Relaxed structures: Zn0.125Cd0.875Te/Hg0.1875Mg0.8125Te on Zn0.25Cd0.75Te(001)

Each layer is strained to the substrate's lattice, and an alloy is one quasirandom cell.

Bulk Hg0.1875Mg0.8125Te, strained in its (001) plane (3 Hg, 13 Mg and 16 Te atoms), relaxed in r2SCAN+rVV10:
32
Lattice="9.0764 0 0 0 9.0764 0 0 0 13.0508" pbc="T T T"
Hg 0 0 0.821
Mg 4.538 -0.001 0.808
Mg 0 4.538 0.819
Mg 4.538 4.538 0.814
Te 2.271 4.538 2.439
Te 6.805 4.538 2.439
Te 2.31 0 2.477
Te 6.767 0 2.478
Mg 2.293 2.283 4.078
Mg 6.783 2.284 4.079
Mg 2.293 6.794 4.078
Mg 6.783 6.793 4.079
Te 0 2.27 5.652
Te 4.538 2.271 5.723
Te 0 6.806 5.652
Te 4.538 6.805 5.723
Hg 0 0 7.341
Mg 4.538 0 7.339
Hg 0.001 4.538 7.342
Mg 4.538 4.538 7.339
Te 2.304 0 8.996
Te 6.773 0 8.996
Te 2.304 4.538 8.996
Te 6.773 4.539 8.995
Mg 2.271 2.269 10.605
Mg 6.805 2.269 10.604
Mg 2.271 6.808 10.605
Mg 6.805 6.808 10.604
Te 0 2.305 12.209
Te 4.538 2.269 12.236
Te 0 6.772 12.209
Te 4.538 6.807 12.237

A superlattice of the two layers (20 Cd, 4 Hg, 20 Mg, 48 Te and 4 Zn atoms), relaxed in r2SCAN:
96
Lattice="9.0764 0 0 0 9.0764 0 0 0 39.2106" pbc="T T T"
Cd 4.566 0.023 0.792
Zn 9.047 0.033 0.81
Cd 4.573 4.517 0.789
Cd 9.045 4.523 0.768
Te 2.168 0.008 2.304
Te 6.905 0.107 2.409
Te 2.267 4.537 2.394
Te 6.814 4.431 2.501
Cd 2.259 2.246 4.028
Zn 6.833 2.247 4.021
Cd 2.251 6.837 4.01
Cd 6.825 6.832 4.006
Te 4.648 2.256 5.565
Te 8.977 2.268 5.597
Te 0.001 6.806 5.692
Te 4.537 6.811 5.66
Cd 4.554 0.025 7.301
Cd 9.062 0.028 7.312
Cd 4.556 4.506 7.307
Cd 9.063 4.509 7.321
Te 2.27 0.008 8.964
Te 6.807 0 8.99
Te 2.265 4.533 8.991
Te 6.815 4.539 9.019
Cd 2.241 2.255 10.663
Cd 6.836 2.253 10.672
Cd 2.239 6.826 10.675
Cd 6.834 6.824 10.681
Te 4.538 2.267 12.29
Te 4.544 6.809 12.32
Te 0.001 2.169 12.386
Te 9.065 6.918 12.417
Cd 4.567 0.016 13.981
Zn 9.056 0.025 13.963
Cd 4.572 4.521 13.968
Cd 9.054 4.529 13.954
Te 2.164 0.004 15.485
Te 6.918 0.101 15.577
Te 2.272 4.538 15.583
Te 6.816 4.433 15.675
Cd 2.263 2.238 17.211
Zn 6.836 2.24 17.19
Cd 2.254 6.841 17.197
Cd 6.823 6.835 17.181
Te 4.658 2.243 18.742
Te 8.975 2.298 18.776
Te 4.542 6.822 18.85
Te 9.073 6.771 18.879
Mg 4.56 0.023 20.426
Mg 4.56 4.506 20.398
Hg 9.056 0.028 20.478
Mg 9.057 4.507 20.481
Te 2.293 4.513 22.037
Te 2.324 0.019 22.09
Te 6.749 0.005 22.139
Te 6.785 4.53 22.084
Mg 2.295 2.281 23.709
Mg 6.778 2.283 23.727
Mg 2.294 6.791 23.669
Mg 6.779 6.791 23.713
Te 0.003 2.27 25.287
Te 0.01 6.803 25.27
Te 4.524 6.802 25.343
Te 4.531 2.272 25.363
Hg 0.002 4.541 26.984
Mg 4.534 4.542 26.968
Hg 0.002 9.07 26.983
Mg 4.534 9.07 26.964
Te 2.311 4.538 28.638
Te 6.763 4.539 28.633
Te 2.312 9.075 28.642
Te 6.763 9.075 28.637
Mg 6.794 2.27 30.25
Mg 2.279 6.805 30.249
Mg 6.794 6.805 30.248
Mg 2.279 2.27 30.251
Te 0 2.316 31.842
Te -0.001 6.759 31.835
Te 4.535 2.284 31.894
Te 4.536 6.792 31.888
Mg 0.003 4.542 33.518
Mg 4.531 4.542 33.543
Hg 0.002 9.072 33.49
Mg 4.53 9.073 33.481
Te 6.824 4.546 35.146
Te 6.765 9.071 35.134
Te 2.247 4.553 35.167
Te 2.305 9.064 35.154
Mg 6.835 2.26 36.741
Mg 2.236 2.26 36.755
Mg 2.233 6.819 36.807
Mg 6.834 6.818 36.765
Te 4.542 2.271 38.297
Te 4.556 6.807 38.349
Te 9.066 2.159 38.406
Te 9.048 6.927 38.458
